Relaxed structures from a DFT study of C2F6 adsorbed on α-cristobalite SiO2(101) with 4.9 single silanols per nm²

They can include metastable forms and reference structures, such as a clean host or a free molecule. Learned potentials proposed many of the starting structures, and made any amorphous part.

A slab (C2F6H16O64Si32), relaxed in r2SCAN+rVV10 with the first 40 atoms held:
120
Lattice="12.8567 0 0 -2.0524 12.6918 0 0 0 29" pbc="T T F"
H 7.08 2.814 5
H 3.353 5.987 5
H -0.375 9.16 5
H 8.755 12.333 5
H 1.73 0.184 5.474
H 10.859 3.357 5.474
H 7.132 6.53 5.474
H 3.405 9.703 5.474
O 5.86 1.102 6.332
O 2.133 4.275 6.332
O 11.262 7.448 6.332
O 7.535 10.621 6.332
Si 6.589 2.542 6.355
Si 2.862 5.715 6.355
Si -0.866 8.888 6.355
Si 8.264 12.061 6.355
Si 2.254 0.294 6.843
O 9.267 0.518 6.773
Si 11.383 3.467 6.843
O 5.539 3.691 6.773
Si 7.656 6.64 6.843
O 1.812 6.864 6.773
Si 3.929 9.813 6.843
O 10.941 10.037 6.773
O 0 2.816 6.898
O 9.129 5.989 6.898
O 5.402 9.162 6.898
O 1.675 12.335 6.898
Si 5.232 0.017 7.345
O 2.383 1.84 7.29
Si 1.505 3.19 7.345
O 11.512 5.013 7.29
Si 10.634 6.363 7.345
O 7.785 8.186 7.29
Si 6.907 9.536 7.345
O 4.058 11.358 7.29
O 7.806 2.577 7.414
O 4.078 5.75 7.414
O 0.351 8.923 7.414
O 9.48 12.096 7.414
Si 9.105 1.719 7.853
O 10.407 2.675 7.864
Si 5.378 4.892 7.853
O 6.679 5.848 7.863
Si 1.651 8.065 7.853
O 2.953 9.021 7.863
Si 10.781 11.238 7.853
O -0.775 12.195 7.863
O 5.25 0.664 8.82
O 1.517 3.831 8.825
O 10.645 7.007 8.822
O 6.92 10.176 8.824
O 8.916 1.145 9.352
O 5.187 4.318 9.352
O 1.461 7.495 9.354
O 10.601 10.663 9.352
O 0.029 2.201 10.248
O 9.157 5.368 10.24
O 5.435 8.538 10.245
O 1.708 11.714 10.226
Si 4.558 0.433 10.253
Si 0.833 3.607 10.264
Si 9.957 6.777 10.258
Si 6.231 9.949 10.261
O 3.549 1.651 10.573
O -0.169 4.831 10.589
O 8.953 8.001 10.581
O 5.225 11.171 10.58
Si 9.37 1.372 10.891
Si 5.641 4.541 10.893
Si 1.915 7.724 10.894
Si 11.049 10.896 10.893
O 10.838 0.766 11.166
O 9.485 2.942 11.248
O 7.11 3.938 11.164
O 3.382 7.115 11.168
O -0.339 10.295 11.182
O -1.693 12.466 11.243
O 5.753 6.111 11.251
O 2.033 9.294 11.25
O 5.712 0.451 11.388
Si 12.386 1.15 11.385
O 1.989 3.62 11.397
Si 8.659 4.321 11.381
O 11.112 6.791 11.389
Si 4.931 7.492 11.386
O 7.385 9.969 11.395
Si 1.214 10.677 11.379
Si 3.314 2.756 11.738
Si -0.413 5.944 11.742
Si 8.716 9.114 11.737
Si 4.987 12.285 11.735
O 8.305 0.594 11.831
O 4.579 3.759 11.833
O 0.848 6.952 11.836
O 9.977 10.122 11.826
O 8.905 4.999 12.842
O 5.178 8.168 12.848
O 1.485 11.373 12.828
O -0.226 1.819 12.851
O 2.969 2.011 13.144
H 2.397 11.321 13.149
O 4.63 11.554 13.146
H 0.681 1.768 13.183
H 9.812 4.954 13.175
O -0.758 5.218 13.159
H 6.086 8.122 13.179
O 8.37 8.385 13.151
H 3.347 1.137 13.294
H -0.354 4.362 13.337
H 8.793 7.54 13.339
H 5.036 10.7 13.329
F -1.301 8.429 13.723
F -1.199 11.184 14.107
F 0.516 9.1 14.699
C -0.799 8.964 14.838
C -1.456 10.342 15.106
F 10.084 10.195 15.226
F -1.051 8.147 15.859
F -0.968 10.853 16.236

A slab (C2F6H16O64Si32), relaxed in r2SCAN+rVV10 with the first 40 atoms held:
120
Lattice="12.8567 0 0 -2.0524 12.6918 0 0 0 29" pbc="T T F"
H 7.08 2.814 5
H 3.353 5.987 5
H -0.375 9.16 5
H 8.755 12.333 5
H 1.73 0.184 5.474
H 10.859 3.357 5.474
H 7.132 6.53 5.474
H 3.405 9.703 5.474
O 5.86 1.102 6.332
O 2.133 4.275 6.332
O 11.262 7.448 6.332
O 7.535 10.621 6.332
Si 6.589 2.542 6.355
Si 2.862 5.715 6.355
Si -0.866 8.888 6.355
Si 8.264 12.061 6.355
Si 2.254 0.294 6.843
O 9.267 0.518 6.773
Si 11.383 3.467 6.843
O 5.539 3.691 6.773
Si 7.656 6.64 6.843
O 1.812 6.864 6.773
Si 3.929 9.813 6.843
O 10.941 10.037 6.773
O 0 2.816 6.898
O 9.129 5.989 6.898
O 5.402 9.162 6.898
O 1.675 12.335 6.898
Si 5.232 0.017 7.345
O 2.383 1.84 7.29
Si 1.505 3.19 7.345
O 11.512 5.013 7.29
Si 10.634 6.363 7.345
O 7.785 8.186 7.29
Si 6.907 9.536 7.345
O 4.058 11.358 7.29
O 7.806 2.577 7.414
O 4.078 5.75 7.414
O 0.351 8.923 7.414
O 9.48 12.096 7.414
Si 9.106 1.719 7.853
O 10.408 2.675 7.864
Si 5.378 4.891 7.853
O 6.679 5.848 7.863
Si 1.651 8.065 7.853
O 2.952 9.021 7.863
Si 10.78 11.238 7.853
O -0.775 12.194 7.863
O 5.247 0.665 8.819
O 1.518 3.829 8.825
O 10.655 7.007 8.821
O 6.908 10.173 8.829
O 5.187 4.309 9.348
O 8.924 1.152 9.356
O 1.463 7.49 9.352
O 10.592 10.667 9.352
O 9.174 5.352 10.225
O 1.724 11.703 10.233
Si 4.558 0.43 10.252
O 0.05 2.179 10.252
Si 0.837 3.597 10.264
Si 9.963 6.767 10.253
O 5.442 8.539 10.273
Si 6.239 9.949 10.278
O 3.54 1.641 10.574
O -0.176 4.812 10.589
O 8.943 7.976 10.571
O 5.237 11.17 10.617
Si 9.38 1.376 10.896
Si 5.647 4.531 10.886
Si 1.921 7.709 10.892
Si 11.053 10.877 10.892
O 7.119 3.927 11.15
O 10.846 0.765 11.173
O 5.762 6.099 11.243
O 3.387 7.097 11.162
O -0.329 10.282 11.152
O 9.5 2.943 11.263
O 2.04 9.278 11.254
O -1.699 12.444 11.271
O 5.714 0.461 11.381
Si 12.396 1.139 11.395
O 1.994 3.621 11.396
Si 8.665 4.319 11.374
O 11.115 6.787 11.39
Si 4.935 7.477 11.398
O 7.409 9.963 11.398
Si 1.219 10.66 11.377
Si 3.317 2.752 11.735
Si -0.413 5.931 11.739
Si 8.726 9.085 11.735
Si 4.987 12.304 11.749
O 8.312 0.605 11.835
O 4.59 3.746 11.828
O 0.853 6.933 11.83
O 10.003 10.072 11.823
O 8.899 5.02 12.828
O 1.462 11.349 12.834
O -0.216 1.824 12.855
O 5.165 8.117 12.874
O 2.967 2.012 13.144
O 8.394 8.34 13.145
H 0.697 1.796 13.175
H 9.803 4.97 13.17
O -0.765 5.204 13.154
H 6.076 8.121 13.195
H 2.369 11.298 13.171
O 4.601 11.63 13.179
H 3.353 1.143 13.3
H -0.362 4.348 13.33
H 8.737 7.447 13.263
H 5.171 10.944 13.537
F 9.511 11.89 13.998
F 9.975 0.643 14.329
F 7.11 10.694 14.462
C 8.679 12.403 14.901
C 7.783 11.276 15.468
F 11.438 0.261 15.886
F 8.525 10.357 16.072
F 6.907 11.777 16.334

A slab (C2F6H16O64Si32), relaxed in r2SCAN+rVV10 with the first 40 atoms held:
120
Lattice="12.8567 0 0 -2.0524 12.6918 0 0 0 29" pbc="T T F"
H 7.08 2.814 5
H 3.353 5.987 5
H -0.375 9.16 5
H 8.755 12.333 5
H 1.73 0.184 5.474
H 10.859 3.357 5.474
H 7.132 6.53 5.474
H 3.405 9.703 5.474
O 5.86 1.102 6.332
O 2.133 4.275 6.332
O 11.262 7.448 6.332
O 7.535 10.621 6.332
Si 6.589 2.542 6.355
Si 2.862 5.715 6.355
Si -0.866 8.888 6.355
Si 8.264 12.061 6.355
Si 2.254 0.294 6.843
O 9.267 0.518 6.773
Si 11.383 3.467 6.843
O 5.539 3.691 6.773
Si 7.656 6.64 6.843
O 1.812 6.864 6.773
Si 3.929 9.813 6.843
O 10.941 10.037 6.773
O 0 2.816 6.898
O 9.129 5.989 6.898
O 5.402 9.162 6.898
O 1.675 12.335 6.898
Si 5.232 0.017 7.345
O 2.383 1.84 7.29
Si 1.505 3.19 7.345
O 11.512 5.013 7.29
Si 10.634 6.363 7.345
O 7.785 8.186 7.29
Si 6.907 9.536 7.345
O 4.058 11.358 7.29
O 7.806 2.577 7.414
O 4.078 5.75 7.414
O 0.351 8.923 7.414
O 9.48 12.096 7.414
Si 9.105 1.719 7.853
O 10.407 2.675 7.864
Si 5.378 4.892 7.853
O 6.679 5.849 7.863
Si 1.651 8.065 7.854
O 2.953 9.021 7.863
Si 10.78 11.238 7.853
O -0.775 12.194 7.863
O 5.248 0.661 8.822
O 1.52 3.831 8.824
O 10.65 7.007 8.822
O 6.917 10.177 8.825
O 5.195 4.312 9.35
O 8.916 1.146 9.353
O 1.462 7.494 9.354
O 10.59 10.667 9.354
O 0.034 2.191 10.241
O 9.161 5.369 10.236
O 1.713 11.711 10.24
Si 4.56 0.432 10.258
Si 0.831 3.602 10.26
Si 9.961 6.778 10.258
O 5.43 8.549 10.253
Si 6.234 9.955 10.266
O 3.55 1.651 10.576
O -0.176 4.823 10.58
O 8.955 7.999 10.578
O 5.232 11.178 10.594
Si 9.371 1.376 10.892
Si 5.644 4.546 10.89
Si 1.915 7.717 10.895
Si 11.046 10.891 10.893
O 10.838 0.767 11.164
O 9.489 2.946 11.246
O 7.113 3.943 11.175
O 5.761 6.117 11.234
O 3.383 7.111 11.168
O -0.341 10.287 11.162
O 2.03 9.287 11.256
O -1.697 12.46 11.255
O 5.713 0.454 11.392
Si 12.387 1.148 11.384
O 1.982 3.616 11.397
Si 8.664 4.325 11.382
O 11.115 6.793 11.392
Si 4.932 7.492 11.387
O 7.393 9.968 11.397
Si 1.207 10.668 11.383
Si 3.314 2.761 11.736
Si -0.414 5.934 11.737
Si 8.719 9.107 11.739
Si 4.99 12.294 11.746
O 8.308 0.605 11.837
O 4.572 3.774 11.824
O 0.85 6.938 11.832
O 9.985 10.109 11.834
O -0.227 1.83 12.844
O 8.924 5.004 12.84
O 1.45 11.353 12.842
O 5.179 8.153 12.856
O 2.976 2.023 13.148
O -0.766 5.199 13.147
O 8.371 8.367 13.148
H 0.678 1.782 13.18
H 9.835 4.951 13.164
H 6.086 8.1 13.188
H 2.357 11.309 13.177
O 4.637 11.573 13.163
H 3.369 1.158 13.31
H -0.365 4.34 13.321
H 8.775 7.509 13.317
H 5.06 10.73 13.359
F 6.235 2.248 13.751
F 6.213 4.989 14.093
C 6.532 2.796 14.929
F 7.851 2.943 15.02
F 4.514 4.016 15.026
C 5.833 4.17 15.073
F 6.115 1.983 15.9
F 6.168 4.715 16.243

A slab (C2F6H16O64Si32), relaxed in r2SCAN+rVV10 with the first 40 atoms held:
120
Lattice="12.8567 0 0 -2.0524 12.6918 0 0 0 29" pbc="T T F"
H 7.08 2.814 5
H 3.353 5.987 5
H -0.375 9.16 5
H 8.755 12.333 5
H 1.73 0.184 5.474
H 10.859 3.357 5.474
H 7.132 6.53 5.474
H 3.405 9.703 5.474
O 5.86 1.102 6.332
O 2.133 4.275 6.332
O 11.262 7.448 6.332
O 7.535 10.621 6.332
Si 6.589 2.542 6.355
Si 2.862 5.715 6.355
Si -0.866 8.888 6.355
Si 8.264 12.061 6.355
Si 2.254 0.294 6.843
O 9.267 0.518 6.773
Si 11.383 3.467 6.843
O 5.539 3.691 6.773
Si 7.656 6.64 6.843
O 1.812 6.864 6.773
Si 3.929 9.813 6.843
O 10.941 10.037 6.773
O 0 2.816 6.898
O 9.129 5.989 6.898
O 5.402 9.162 6.898
O 1.675 12.335 6.898
Si 5.232 0.017 7.345
O 2.383 1.84 7.29
Si 1.505 3.19 7.345
O 11.512 5.013 7.29
Si 10.634 6.363 7.345
O 7.785 8.186 7.29
Si 6.907 9.536 7.345
O 4.058 11.358 7.29
O 7.806 2.577 7.414
O 4.078 5.75 7.414
O 0.351 8.923 7.414
O 9.48 12.096 7.414
Si 9.105 1.718 7.854
O 10.407 2.675 7.864
Si 5.378 4.892 7.854
O 6.68 5.848 7.863
Si 1.652 8.065 7.853
O 2.952 9.022 7.863
Si 10.78 11.238 7.853
O -0.775 12.194 7.863
O 5.245 0.658 8.825
O 1.511 3.833 8.823
O 10.647 7.003 8.824
O 6.924 10.183 8.82
O 8.914 1.146 9.354
O 5.187 4.327 9.356
O 1.474 7.491 9.353
O 10.59 10.661 9.351
O 0.025 2.195 10.245
O 9.163 5.362 10.244
O 5.436 8.538 10.225
O 1.702 11.72 10.247
Si 4.56 0.433 10.264
Si 0.825 3.604 10.261
Si 9.957 6.774 10.26
Si 6.232 9.95 10.253
O 3.559 1.657 10.588
O -0.178 4.826 10.589
O 8.947 7.993 10.579
O 5.221 11.166 10.574
Si 9.366 1.366 10.896
Si 5.64 4.553 10.897
Si 1.92 7.725 10.895
Si 11.043 10.887 10.891
O 10.835 0.763 11.167
O 7.107 3.944 11.169
O 3.388 7.124 11.189
O 2.034 9.295 11.247
O -0.345 10.283 11.166
O -1.7 12.457 11.246
O 9.477 2.935 11.258
O 5.759 6.122 11.26
O 5.715 0.444 11.398
Si 12.384 1.145 11.385
O 1.983 3.616 11.389
Si 8.657 4.319 11.387
O 11.11 6.796 11.395
Si 4.941 7.507 11.383
O 7.386 9.968 11.388
Si 1.202 10.67 11.386
Si 3.314 2.77 11.743
Si -0.416 5.944 11.74
Si 8.712 9.107 11.734
Si 4.987 12.271 11.739
O 8.304 0.583 11.834
O 4.574 3.779 11.837
O 0.847 6.951 11.825
O 9.979 10.107 11.83
O -0.226 1.814 12.849
O 8.903 5.001 12.846
O 5.214 8.213 12.827
O 1.444 11.344 12.85
H 6.127 8.165 13.146
O 8.356 8.374 13.145
O 4.642 11.524 13.144
H 0.683 1.776 13.178
O 2.972 2.042 13.159
H 9.809 4.954 13.181
O -0.763 5.228 13.16
H 2.351 11.298 13.183
H 3.368 1.18 13.328
H 8.754 7.515 13.321
H 5.008 10.643 13.285
H -0.306 4.41 13.378
F 2.345 5.178 13.78
F 2.514 7.937 14.112
F 4.282 5.848 14.488
C 2.998 5.724 14.809
C 2.389 7.107 15.145
F 1.098 6.966 15.438
F 2.886 4.92 15.865
F 3.022 7.628 16.196
